Relaxed point defects in Ag2ZnIn2S5 (Cm)

Each is one defect in a periodic cell, named by the atoms that it adds and removes. Nearby atoms may have rearranged, and its site needn't be the most stable one. Unless it was free, the lattice is the bulk crystal's, which may come from another functional.

P in place of one S atom (Ag20In20PS49Zn10, charge -1), relaxed in r2SCAN:
100
Lattice="-7.2597 1.9921 -11.2231 3.2264 -7.9686 -11.2435 -12.0993 -5.9764 5.6422" pbc="T T T"
S -7.059 -5.977 -18.996
S -3.214 -5.977 -17.629
Ag -5.657 -5.984 -16.855
S -9.603 -7.98 -16.5
Ag -12.028 -8.021 -15.735
Ag -1.543 -5.924 -15.748
S -6.031 -7.974 -15.317
S -6.038 -3.99 -15.327
Zn -8.178 -7.971 -14.541
Zn -8.191 -3.972 -14.539
S -12.597 -9.989 -14.192
S -2.11 -7.871 -14.196
S -12.594 -6.085 -14.171
In -14.974 -9.952 -13.414
S -8.71 -9.961 -13.379
In -4.482 -7.989 -13.42
S -8.702 -5.977 -13.377
In -4.49 -3.997 -13.436
S -8.676 -2.01 -13.34
In -10.963 -9.949 -12.363
In -0.48 -7.999 -12.372
In -10.96 -5.954 -12.352
S -4.844 -9.984 -12.019
S -15.33 -7.971 -11.971
S -4.832 -5.978 -11.991
S -4.817 -2.001 -11.995
Ag -7.263 -9.971 -11.268
Ag -7.28 -5.964 -11.251
Ag -7.274 -2.011 -11.229
S -11.221 -11.954 -10.874
S -11.232 -7.968 -10.858
S -0.738 -5.986 -10.878
S -11.202 -3.978 -10.859
Ag -3.149 -9.974 -10.168
Ag -13.656 -7.949 -10.09
Ag -3.167 -5.978 -10.098
Ag -13.634 -3.983 -10.14
Ag -3.164 -2.016 -10.092
S -7.65 -11.957 -9.715
S -7.661 -7.98 -9.729
S -7.633 -3.996 -9.677
S -7.638 0.014 -9.73
Zn -9.791 -11.966 -8.929
Zn -9.797 -7.974 -8.921
Zn 0.702 -5.97 -8.941
Zn -9.795 -4.001 -8.933
Zn -9.786 0.003 -8.948
S -14.206 -9.931 -8.565
S -3.703 -7.998 -8.614
S -14.199 -5.956 -8.578
S -3.716 -3.998 -8.572
In -6.091 -7.982 -7.852
In -6.081 -11.967 -7.837
S -10.314 -9.972 -7.753
In -16.581 -5.991 -7.803
In -6.093 -3.996 -7.772
S 0.167 -3.986 -7.766
S -10.284 -1.994 -7.755
In -6.095 0.001 -7.835
S -10.295 -5.99 -7.732
In -2.068 -7.975 -6.781
In -12.552 -2 -6.766
In -12.574 -9.98 -6.739
In -12.566 -5.987 -6.747
In -2.091 -3.992 -6.734
S -6.434 -9.974 -6.402
S -6.417 -6.024 -6.377
S -16.932 -3.991 -6.37
S -6.416 -1.967 -6.373
Ag -8.899 -13.922 -5.644
Ag -8.877 -9.947 -5.636
Ag -8.857 -5.947 -5.599
Ag 1.583 -3.978 -5.637
Ag -8.862 -2.015 -5.609
S -2.361 -6.006 -5.269
S -12.847 -3.986 -5.255
S -2.353 -1.981 -5.26
S -12.838 -7.979 -5.245
Ag -15.265 -3.996 -4.478
Ag -4.806 -6.004 -4.382
Ag -4.791 -1.977 -4.39
S -9.256 -11.939 -4.089
S -9.25 -7.972 -4.081
S -9.283 -3.981 -4.064
Zn -11.393 -7.979 -3.308
Zn -11.408 -3.988 -3.3
Zn -0.928 -2.032 -3.298
P -5.291 -3.988 -3.148
S -15.808 -5.984 -2.958
In -7.584 -3.99 -2.265
In -7.709 -7.956 -2.176
S -1.45 -0.009 -2.16
S -11.918 -5.986 -2.142
In -3.779 -3.992 -1.252
In -14.172 -5.987 -1.127
S -8.067 -5.965 -0.772
Ag -10.49 -5.974 -0.02
S -3.944 -2.012 0.36
S -10.883 -7.958 1.54
S -6.929 -3.989 2.626

P in place of one S atom (Ag20In20PS49Zn10, atomic moments summing to 0.6 μB), relaxed in r2SCAN:
100
Lattice="-7.2597 1.9921 -11.2231 3.2264 -7.9686 -11.2435 -12.0993 -5.9764 5.6422" pbc="T T T"
S -7.07 -5.983 -18.988
S -3.202 -5.976 -17.611
Ag -5.655 -5.976 -16.859
S -9.619 -7.972 -16.48
Ag -12.043 -7.926 -15.674
Ag -1.559 -6.018 -15.695
S -6.04 -7.97 -15.323
S -6.038 -3.982 -15.33
Zn -8.183 -7.979 -14.531
Zn -8.182 -3.975 -14.533
S -12.589 -9.932 -14.189
S -2.094 -8.039 -14.21
In -14.971 -9.958 -13.409
S -8.705 -9.968 -13.36
In -4.498 -8 -13.425
S -8.691 -5.978 -13.368
In -4.49 -3.99 -13.438
S -8.676 -2.001 -13.34
In -10.958 -9.956 -12.351
In -0.453 -7.994 -12.358
In -10.936 -5.956 -12.333
S -4.847 -9.974 -11.988
S -15.302 -7.963 -11.973
S -4.808 -5.989 -12.002
S -4.816 -2.002 -11.991
Ag 3.208 -7.963 -11.268
Ag -7.278 -9.959 -11.239
Ag -7.258 -5.973 -11.247
Ag -7.266 -1.993 -11.231
S -11.235 -11.956 -10.861
S -11.239 -7.963 -10.857
S -0.742 -5.984 -10.883
S -11.219 -3.986 -10.834
Ag -3.168 -9.959 -10.111
Ag -13.66 -7.982 -10.06
Ag -3.164 -5.977 -10.092
Ag -13.655 -3.988 -10.081
Ag -3.165 -1.991 -10.093
S -7.647 -11.948 -9.692
S -7.654 -7.966 -9.708
S -7.649 -3.991 -9.698
S -7.653 0.005 -9.708
Zn -9.789 -11.958 -8.919
Zn -9.796 -7.969 -8.917
Zn 0.7 -5.98 -8.937
Zn -9.792 -3.995 -8.904
Zn -9.797 -0.011 -8.92
S -14.201 -9.992 -8.568
S -3.713 -7.975 -8.588
S -14.204 -5.982 -8.566
S -3.714 -3.984 -8.583
In -6.089 -11.961 -7.804
In -6.096 -7.985 -7.824
In -16.585 -5.985 -7.79
In -6.096 -3.99 -7.813
S 0.183 -3.986 -7.77
In -6.1 0.008 -7.825
S -10.307 -9.964 -7.748
S -10.308 -5.986 -7.733
S -10.306 -1.997 -7.736
In -2.071 -7.98 -6.765
In -2.077 -3.988 -6.759
In -12.565 -9.967 -6.737
In -12.571 -5.98 -6.735
In -12.569 -2.001 -6.735
S -6.431 -9.964 -6.364
S -6.443 -5.992 -6.386
S -6.443 -1.985 -6.387
S -16.929 -3.992 -6.348
Ag -8.884 -9.957 -5.623
Ag -8.885 -5.958 -5.61
Ag -8.887 -2.005 -5.609
S -2.346 -5.987 -5.268
S -2.347 -1.995 -5.26
S -12.843 -7.977 -5.239
S -12.862 -3.991 -5.238
Ag -4.791 -5.927 -4.461
Ag -4.796 -2.065 -4.458
Ag -15.276 -3.972 -4.445
S -9.258 -11.951 -4.081
S -9.255 -7.969 -4.082
S -9.296 -3.984 -4.072
Zn -11.398 -7.97 -3.3
Zn -11.422 -3.989 -3.299
Zn -0.916 -2.016 -3.301
P -5.322 -3.996 -3.081
S -5.323 -7.905 -2.959
S -15.815 -5.969 -2.945
In -7.727 -7.946 -2.173
In -7.673 -3.992 -2.22
S -1.435 -0.007 -2.151
S -11.924 -5.98 -2.125
In -3.74 -3.995 -1.175
In -14.177 -5.982 -1.117
S -8.076 -5.972 -0.737
Ag -10.496 -9.953 0.001
Ag -10.51 -5.968 0.007
S -3.963 -2.002 0.376
S -10.876 -7.964 1.542
S -6.94 -3.983 2.655

Sb in place of one S atom (Ag10In10S24SbZn5, charge -1), loosely relaxed in r2SCAN:
50
Lattice="1.6132 -7.9686 -5.6218 -10.4861 -1.9921 0.0204 3.2264 3.9843 -11.2435" pbc="T T T"
S -6.002 -4.018 -15.328
Zn 2.329 -1.988 -14.592
S -2.147 -3.903 -14.156
In -4.513 -3.959 -13.394
S 1.812 -0.024 -13.422
S 1.864 -3.931 -13.318
In -0.425 -4.004 -12.405
In -0.471 -0.017 -12.399
S -4.81 -5.962 -11.974
S -4.858 -1.969 -11.957
Ag 3.15 0.08 -11.269
Ag -7.237 -5.88 -11.182
S -0.707 -5.989 -10.91
S -0.692 -2.069 -10.883
Sb -1.028 1.975 -10.648
Ag -3.096 -1.982 -10.155
Ag -3.101 -5.836 -10.135
Ag -3.619 2.003 -9.988
S -7.631 -7.931 -9.742
S -7.621 -3.909 -9.663
S -7.576 0.012 -9.613
Zn 0.722 -5.982 -8.967
Zn 0.709 -2 -8.937
Zn 0.776 1.99 -8.843
S -3.709 -7.857 -8.697
S -3.696 -3.927 -8.566
S -3.723 -0.076 -8.528
In -6.049 -7.978 -7.875
In -6.068 -3.983 -7.779
S 0.207 -3.993 -7.778
S 0.251 -0.052 -7.672
In -6.062 -0.041 -7.714
In -2.096 -7.984 -6.806
In -2.044 -3.944 -6.751
In -2.033 -0.022 -6.752
S -6.433 -6.012 -6.404
S -6.416 -2.033 -6.29
Ag 1.611 -4.021 -5.648
Ag -8.856 -2.021 -5.528
S -2.288 -5.921 -5.301
S -2.353 -1.982 -5.233
Ag -4.688 -6.047 -4.594
Ag -4.772 -2.006 -4.351
S -9.243 -4.047 -4.076
Zn -0.899 -2.002 -3.31
S -5.316 -4.106 -3.048
In -7.652 -4.021 -2.216
S -1.425 0.021 -2.21
S -8.166 -2.003 -0.866
Ag -0.105 -0.041 -0.041

Sb in place of one S atom (Ag10In10S24SbZn5, charge +1), loosely relaxed in r2SCAN:
50
Lattice="1.6132 -7.9686 -5.6218 -10.4861 -1.9921 0.0204 3.2264 3.9843 -11.2435" pbc="T T T"
S -6.019 -4.033 -15.301
Zn 2.324 -1.987 -14.543
S -1.978 -3.702 -14.245
In -4.35 -4.015 -13.544
S 1.814 -3.972 -13.369
S 1.773 -0.036 -13.35
S -4.079 -6.294 -12.455
In -0.495 0.016 -12.386
In -0.444 -3.956 -12.341
S -4.838 -2.096 -12.009
Ag 3.228 0.059 -11.28
Ag 2.844 -3.945 -11.122
S -0.817 2.044 -10.954
S -0.65 -5.913 -10.802
S -0.72 -1.946 -10.834
Ag -3.111 -2.24 -10.258
Ag -3.183 2.324 -10.167
Ag -3.116 -5.787 -10.111
S 2.584 2.002 -9.801
S -7.581 -7.992 -9.727
S -7.59 -3.923 -9.669
Zn 0.479 1.986 -8.953
Zn 0.78 -5.955 -8.899
Zn 0.733 -1.963 -8.904
S -3.663 -7.868 -8.673
S -3.714 -3.906 -8.52
Sb -4.043 0.414 -8.512
In -6.006 -8.054 -7.863
In -6.55 -0.604 -7.903
S 0.144 0 -7.751
In -6.096 -4.167 -7.743
S 0.246 -3.958 -7.749
In -2.042 -7.939 -6.823
In -1.997 -3.975 -6.728
In -2.073 -0.024 -6.603
S -6.414 -6.139 -6.343
S -6.622 -2.296 -6.187
Ag -8.85 -6.036 -5.603
Ag 1.368 -0.108 -5.554
S -2.277 -5.982 -5.28
S -2.327 -2.056 -5.17
Ag -4.673 -5.714 -4.586
Ag -4.763 -1.892 -4.539
S -9.273 -4.098 -4.027
Zn -0.909 -2.041 -3.252
S -5.333 -3.892 -2.976
In -7.683 -4.048 -2.183
S -1.382 0.002 -2.156
S -8.06 -2.03 -0.801
Ag -10.472 -1.985 -0.007

Sb in place of one S atom (Ag10In10S24SbZn5, atomic moments summing to 0.6 μB), loosely relaxed in r2SCAN:
50
Lattice="1.6132 -7.9686 -5.6218 -10.4861 -1.9921 0.0204 3.2264 3.9843 -11.2435" pbc="T T T"
S -6.044 -4.018 -15.369
Zn 2.307 -1.999 -14.582
S -2.111 -4.027 -14.139
In -4.538 -4.057 -13.459
S 1.785 -3.993 -13.423
S 1.829 -0.019 -13.376
In -0.439 -0.015 -12.401
In -0.417 -4.031 -12.339
S -4.843 -2.041 -12.051
S -4.886 -5.983 -11.963
Ag 3.154 -3.914 -11.287
Ag 3.226 3.906 -11.251
Ag -7.257 -1.983 -11.207
S -0.705 2.009 -10.951
S -0.656 -2.007 -10.894
S -0.731 -5.971 -10.814
Ag -3.081 -2.343 -10.294
Ag -3.118 2.31 -10.306
Ag -3.181 -5.853 -10.112
S -7.66 -7.903 -9.717
S -7.639 -3.975 -9.659
S 2.748 1.973 -9.718
Sb -3.667 -0.013 -8.987
Zn 0.708 -5.947 -8.911
Zn 0.71 -1.944 -8.881
Zn 0.638 1.951 -8.933
S -3.683 -7.918 -8.628
S -3.724 -3.957 -8.5
In -6.068 -7.928 -7.878
In -6.169 -0.029 -7.803
In -6.128 -3.958 -7.745
S 0.181 -3.955 -7.743
S 0.235 0.011 -7.693
In -2.036 -7.941 -6.805
In -2.049 -3.958 -6.692
In -2.082 -0.006 -6.726
S -6.411 -5.995 -6.359
S -6.485 -2 -6.298
Ag -8.858 -5.987 -5.623
Ag 1.569 0.014 -5.539
S -2.36 -5.989 -5.26
S -2.334 -1.999 -5.186
Ag -4.771 -1.987 -4.46
Ag -4.781 -6.081 -4.438
S -9.24 -4.02 -4.067
Zn -0.89 -2.008 -3.298
S -5.295 -4.019 -2.989
In -7.664 -4.01 -2.206
S -1.386 0.012 -2.151
S -8.072 -1.966 -0.848

As in place of one S atom (Ag10AsIn10S24Zn5, charge +1), loosely relaxed in r2SCAN:
50
Lattice="1.6132 -7.9686 -5.6218 -10.4861 -1.9921 0.0204 3.2264 3.9843 -11.2435" pbc="T T T"
S -5.969 -4.049 -15.302
Zn 2.349 -1.997 -14.607
S -2.163 -4.929 -14.073
S 1.685 -3.99 -13.474
S 1.901 -0.03 -13.405
In -4.561 -4.164 -13.318
In -0.35 -0.096 -12.442
In -0.476 -4.13 -12.292
S -4.697 -2.036 -12.037
S -5.041 -5.973 -11.734
Ag 2.924 -3.91 -11.281
Ag -7.134 -1.912 -11.263
Ag -7.262 1.899 -11.182
S -0.59 1.948 -11.005
S -0.781 -2.045 -10.923
S -0.763 -5.971 -10.659
Ag -2.958 1.46 -10.717
Ag -3.171 -1.455 -10.062
Ag -3.231 -5.717 -9.959
S -7.651 -7.942 -9.742
S -7.681 -3.895 -9.737
S -7.681 -0.035 -9.624
Zn 0.68 -1.983 -8.948
Zn 0.65 1.949 -8.925
Zn 0.764 -5.961 -8.842
S -3.653 -7.914 -8.665
S -3.688 -3.585 -8.626
As -3.824 0.621 -8.429
In -6.033 -7.973 -7.917
In -6.101 -3.909 -7.878
S 0.144 -0.011 -7.752
S 0.236 -3.946 -7.731
In -6.288 0.062 -7.619
In -2.011 -7.98 -6.848
In -2.039 -3.907 -6.8
In -2.05 0.053 -6.581
S -6.41 -5.967 -6.488
S -6.447 -2.018 -6.307
Ag -8.815 -6.062 -5.607
Ag 1.572 0.018 -5.64
S -2.254 -5.968 -5.355
S -2.355 -1.999 -5.202
Ag -4.629 -5.584 -4.857
Ag -4.786 -2.078 -4.408
S -9.245 -4.031 -4.168
Zn -0.868 -2.006 -3.328
S -5.282 -4.128 -2.977
In -7.705 -4.056 -2.299
S -1.334 -0.022 -2.125
S -8.094 -2.024 -0.908

As in place of one S atom (Ag10AsIn10S24Zn5, atomic moments summing to 0.6 μB), loosely relaxed in r2SCAN:
50
Lattice="1.6132 -7.9686 -5.6218 -10.4861 -1.9921 0.0204 3.2264 3.9843 -11.2435" pbc="T T T"
S -6.031 -3.992 -15.358
Zn 2.314 -1.993 -14.581
S -2.096 -4.027 -14.179
In -4.512 -4.034 -13.452
S 1.799 -3.982 -13.41
S 1.821 -0.007 -13.387
In -0.425 -4.009 -12.353
In -0.44 -0.004 -12.392
S -4.846 -5.993 -11.994
S -4.825 -2.017 -12.038
Ag 3.198 -3.951 -11.278
Ag 3.226 3.943 -11.253
Ag -7.255 -1.971 -11.222
S -0.728 -5.978 -10.858
S -0.691 -1.995 -10.887
S -0.722 2.003 -10.918
Ag -3.139 -2.145 -10.176
Ag -3.158 2.121 -10.18
Ag -3.17 -5.919 -10.111
S -7.649 -7.934 -9.711
S -7.637 -3.978 -9.69
S 2.787 1.988 -9.719
Zn 0.703 -5.969 -8.933
Zn 0.712 -1.96 -8.903
Zn 0.668 1.962 -8.928
As -3.683 -0.008 -8.848
S -3.688 -7.938 -8.616
S -3.705 -3.952 -8.549
In -6.072 -7.946 -7.854
In -6.076 -0.016 -7.851
In -6.111 -3.963 -7.784
S 0.191 -3.973 -7.761
S 0.207 0.006 -7.725
In -2.049 -7.953 -6.784
In -2.121 -0.001 -6.797
In -2.046 -3.959 -6.717
S -6.408 -5.983 -6.373
S -6.453 -1.985 -6.352
Ag -8.862 -5.967 -5.628
Ag 1.6 0.016 -5.598
S -2.359 -5.979 -5.265
S -2.332 -1.983 -5.23
Ag -4.767 -1.99 -4.487
Ag -4.788 -6.023 -4.44
S -9.245 -3.993 -4.08
Zn -0.901 -1.997 -3.314
S -5.301 -3.995 -2.982
In -7.679 -3.996 -2.21
S -1.402 0.006 -2.147
S -8.054 -1.979 -0.809

As in place of one S atom (Ag20AsIn20S49Zn10, charge -1), relaxed in r2SCAN:
100
Lattice="-7.2597 1.9921 -11.2231 3.2264 -7.9686 -11.2435 -12.0993 -5.9764 5.6422" pbc="T T T"
S -7.046 -5.978 -19.015
S -3.206 -5.982 -17.653
Ag -5.646 -5.978 -16.881
S -9.59 -7.986 -16.528
Ag -12.012 -8.059 -15.779
Ag -1.533 -5.901 -15.781
S -6.015 -7.971 -15.341
S -6.018 -3.994 -15.343
Zn -8.162 -7.964 -14.575
Zn -8.17 -3.963 -14.558
S -12.59 -10.001 -14.208
S -2.11 -7.829 -14.193
S -12.593 -6.145 -14.171
In -14.966 -9.954 -13.434
S -8.707 -9.957 -13.414
In -4.485 -7.991 -13.429
S -8.696 -5.974 -13.407
In -4.477 -3.998 -13.448
S -8.646 -2.008 -13.353
In -10.952 -9.948 -12.383
In -0.469 -8.004 -12.384
In -10.947 -5.959 -12.365
S -4.86 -9.985 -12.033
S -15.328 -7.98 -11.986
S -4.83 -5.978 -12.003
S -4.799 -2 -12.009
Ag -7.283 -9.973 -11.288
Ag -7.284 -5.969 -11.277
Ag -7.256 -2.018 -11.239
S -11.213 -11.951 -10.893
S -11.223 -7.973 -10.873
S -0.729 -5.99 -10.891
S -11.188 -3.984 -10.873
Ag -3.137 -10.005 -10.216
Ag -13.623 -3.992 -10.165
Ag -13.646 -7.953 -10.117
Ag -3.158 -5.995 -10.113
Ag -3.151 -2.024 -10.104
S -7.665 -7.983 -9.751
S -7.633 0.018 -9.757
S -7.65 -11.959 -9.734
S -7.621 -4.004 -9.695
Zn 0.71 -5.969 -8.955
Zn -9.776 0.004 -8.964
Zn -9.79 -11.964 -8.942
Zn -9.796 -7.979 -8.929
Zn -9.778 -4.011 -8.947
S -14.196 -9.927 -8.58
S -3.693 -8.021 -8.643
S -14.187 -5.961 -8.601
S -3.706 -4.007 -8.591
In -6.076 -11.973 -7.863
In -6.084 -7.993 -7.884
In -6.087 0.002 -7.867
S -10.311 -9.977 -7.765
In -16.566 -5.994 -7.823
In -6.082 -4.005 -7.787
S 0.175 -3.986 -7.782
S -10.279 -1.999 -7.78
S -10.288 -5.996 -7.745
In -12.569 -9.984 -6.75
In -2.058 -7.983 -6.81
In -12.56 -5.99 -6.767
In -2.083 -3.997 -6.751
In -12.547 -2.004 -6.795
S -6.432 -9.981 -6.427
S -6.411 -6.039 -6.401
S -16.926 -3.994 -6.393
S -6.425 -1.963 -6.408
Ag -8.89 -13.918 -5.67
Ag -8.87 -9.948 -5.652
Ag 1.586 -3.984 -5.652
Ag -8.846 -5.958 -5.615
Ag -8.87 -2.013 -5.63
S -12.83 -7.979 -5.261
S -2.337 -6.017 -5.293
S -12.857 -3.988 -5.285
S -2.316 -1.976 -5.285
Ag -15.266 -4.007 -4.498
Ag -4.752 -1.801 -4.488
Ag -4.776 -6.155 -4.421
S -9.249 -11.941 -4.108
S -9.247 -7.976 -4.094
S -9.3 -3.985 -4.099
Zn -11.393 -7.978 -3.319
Zn -11.422 -3.986 -3.337
As -5.27 -3.964 -3.271
Zn -0.905 -2.03 -3.314
S -15.797 -5.99 -2.975
In -7.609 -3.991 -2.29
In -7.709 -7.963 -2.189
S -11.91 -5.979 -2.165
S -1.444 -0.009 -2.182
In -3.76 -3.997 -1.271
In -14.158 -5.979 -1.148
S -8.064 -5.968 -0.788
Ag -10.486 -5.973 -0.04
S -3.932 -2.014 0.347
S -10.864 -7.957 1.518
S -6.926 -3.996 2.599
